Relaxed structures from a DFT study of Al on Si's site in a stack of amorphous SiO2 between Ru(0001) electrodes with 1.1 more O per nm²

They can include metastable forms and reference structures, such as a clean host or a free molecule. Learned potentials proposed many of the starting structures, and made any amorphous part.

A periodic cell (O74Ru75Si36), relaxed in HSE06:
185
Lattice="9.7515 0 0 0.3751 9.7442 0 0.5397 -0.2174 29.5115" pbc="T T T"
Ru 9.415 0.408 0.147
Ru 2.236 1.111 0.091
Ru 4.881 1.795 0.075
Ru 7.503 2.446 0.141
Ru 0.347 3.11 0.101
Ru 3.044 3.759 0.134
Ru 5.666 4.374 0.145
Ru 8.278 4.961 0.089
Ru 1.223 5.66 0.131
Ru 3.705 6.257 0.117
Ru 6.435 6.94 0.144
Ru 9.019 7.645 0.148
Ru 4.55 8.861 0.123
Ru 1.919 8.311 0.172
Ru 7.161 9.54 0.159
Ru 3.765 0.683 2.13
Ru 6.39 1.335 2.124
Ru 1.891 2.635 2.107
Ru 4.524 3.276 2.134
Ru 7.151 3.935 2.144
Ru 5.278 5.883 2.14
Ru 7.897 6.519 2.147
Ru 1.151 0.052 2.16
Ru 9.029 1.977 2.162
Ru 9.768 4.577 2.151
Ru 2.648 5.223 2.174
Ru 0.744 7.161 2.179
Ru 3.419 7.821 2.176
Ru 6.037 8.477 2.171
Ru 8.65 9.134 2.162
Ru 9.405 0.477 4.272
Ru 2.298 1.131 4.278
Ru 4.92 1.763 4.27
Ru 7.519 2.397 4.289
Ru 0.411 3.069 4.274
Ru 3.04 3.69 4.285
Ru 5.64 4.358 4.277
Ru 8.285 5.013 4.28
Ru 1.146 5.664 4.264
Ru 3.798 6.308 4.276
Ru 6.406 6.958 4.276
Ru 9.045 7.615 4.278
Ru 1.909 8.254 4.262
Ru 4.535 8.923 4.28
Ru 7.142 9.579 4.295
Ru 1.158 0.021 6.389
Ru 3.796 0.684 6.438
Ru 9.029 1.992 6.411
Ru 1.891 2.63 6.371
Ru 4.529 3.237 6.448
Ru 7.158 3.917 6.387
Ru 9.78 4.555 6.387
Ru 2.644 5.212 6.406
Ru 5.262 5.869 6.392
Ru 7.921 6.51 6.358
Ru 0.79 7.161 6.369
Ru 3.401 7.83 6.391
Ru 6.02 8.471 6.404
Ru 8.64 9.135 6.37
Ru 6.377 1.332 6.457
Ru 9.399 0.498 8.381
Ru 2.254 1.035 8.424
Ru 7.603 2.383 8.436
Ru 0.361 3.082 8.428
Ru 3.029 3.782 8.429
Ru 5.598 4.386 8.408
Ru 8.258 5.024 8.449
Ru 1.188 5.602 8.412
Ru 3.71 6.27 8.405
Ru 6.447 6.877 8.387
Ru 9.007 7.678 8.377
Ru 1.96 8.265 8.406
Ru 4.435 8.895 8.431
Ru 7.254 9.54 8.472
Ru 4.845 1.709 8.557
O 7.354 5.829 10.165
O 8.187 8.388 10.206
O 4.561 1.564 10.713
Si 7.978 7.03 11.055
O 9.469 6.648 11.681
Si 4.4 1.045 12.172
O 6.966 7.223 12.324
O 5.379 9.31 12.472
O 2.747 0.732 12.582
Si 0.693 6.885 12.908
O 4.336 6.893 12.936
O 1.374 8.417 12.901
O 1.942 5.854 12.981
Si 5.671 7.836 13.029
Si 1.744 -0.074 13.443
O 4.894 2.043 13.401
Si 3.372 5.899 13.779
O 4.113 4.486 14.042
O 9.533 6.886 14.244
O 0.458 2.732 14.544
O 8.072 4.484 14.473
Si 4.449 3.001 14.628
O 5.953 7.932 14.61
O 1.428 0.42 14.912
O 3.06 2.409 15.197
Si 8.742 5.858 15.178
O 2.944 6.536 15.22
Si 9.095 3.571 15.366
Si 1.571 1.993 15.477
O 5.445 3.007 15.932
O 9.798 4.927 16.011
O 7.676 6.612 16.087
Si 6.283 7.417 16.084
O 8.571 2.603 16.573
O 5.101 6.461 16.666
Si 3.495 6.761 16.716
O 6.446 8.743 16.948
O 1.251 2.325 17.027
O 3.323 8.327 17.111
Si 5.709 2.799 17.547
O 6.419 1.373 17.892
Si 9.612 2.664 17.867
O 2.701 5.914 17.858
O 6.661 3.92 18.206
Si 5.963 -0.121 18.277
O 4.297 2.876 18.335
O 9.248 4.097 18.553
Si 3.539 8.802 18.655
O 4.439 0.01 18.784
O 1.871 -0.116 19.064
O 9.69 1.61 19.09
Si 7.79 4.541 19.178
O 7.421 6.122 19.22
O 7.158 8.847 19.416
Si 2.9 6.111 19.488
O 3.811 7.467 19.551
Si 3.731 3.151 19.828
Si 1.271 1.114 19.911
O 2.322 2.355 19.997
O 3.542 4.745 20.015
Si 7.618 7.47 20.114
O 9.203 7.603 20.269
O 1.669 6.425 20.464
O 7.837 3.959 20.692
O 4.805 2.749 20.979
O 0.89 0.503 21.336
Si 10.153 6.882 21.348
O 6.892 7.278 21.55
O 9.499 5.55 21.989
Si 8.55 4.244 22.122
O 3.616 1.089 22.487
Si 4.667 2.313 22.533
O 10.31 7.991 22.509
O 9.414 2.986 22.677
Si 1.317 9.412 22.724
Si 6.719 7.918 23.033
O 7.752 9.185 23.133
O 5.978 1.67 23.221
O 7.378 4.479 23.195
O 5.238 8.541 23.185
O 2.714 8.803 23.239
O 4.132 3.548 23.434
Si 3.695 -0.16 23.518
O 0.539 0.777 23.838
Si 6.935 0.684 24.09
Si 9.514 2.179 24.098
O 6.926 6.801 24.184
O 8.071 1.678 24.615
Si 7.086 5.234 24.595
O 3.796 0.505 24.984
Si 4.223 4.121 24.955
O 10.109 3.15 25.249
O 5.749 4.581 25.228
O 3.294 5.398 25.199
O 6.303 -0.111 25.338
O 8.267 5.006 25.656
O 3.684 2.951 25.97
Si 3.825 1.397 26.331
Si 9.627 4.357 26.282
O 0.951 5.576 26.256
O 2.741 7.647 26.416
Si 2.491 6.027 26.473
Si 5.977 -0.192 26.923
O 5.256 1.291 27.161
O 2.734 0.585 27.255
O 5.07 8.556 27.325
Si 3.352 8.645 27.578
O 7.696 9.225 27.675
O 9.425 3.78 27.781
O 3.022 5.423 27.892
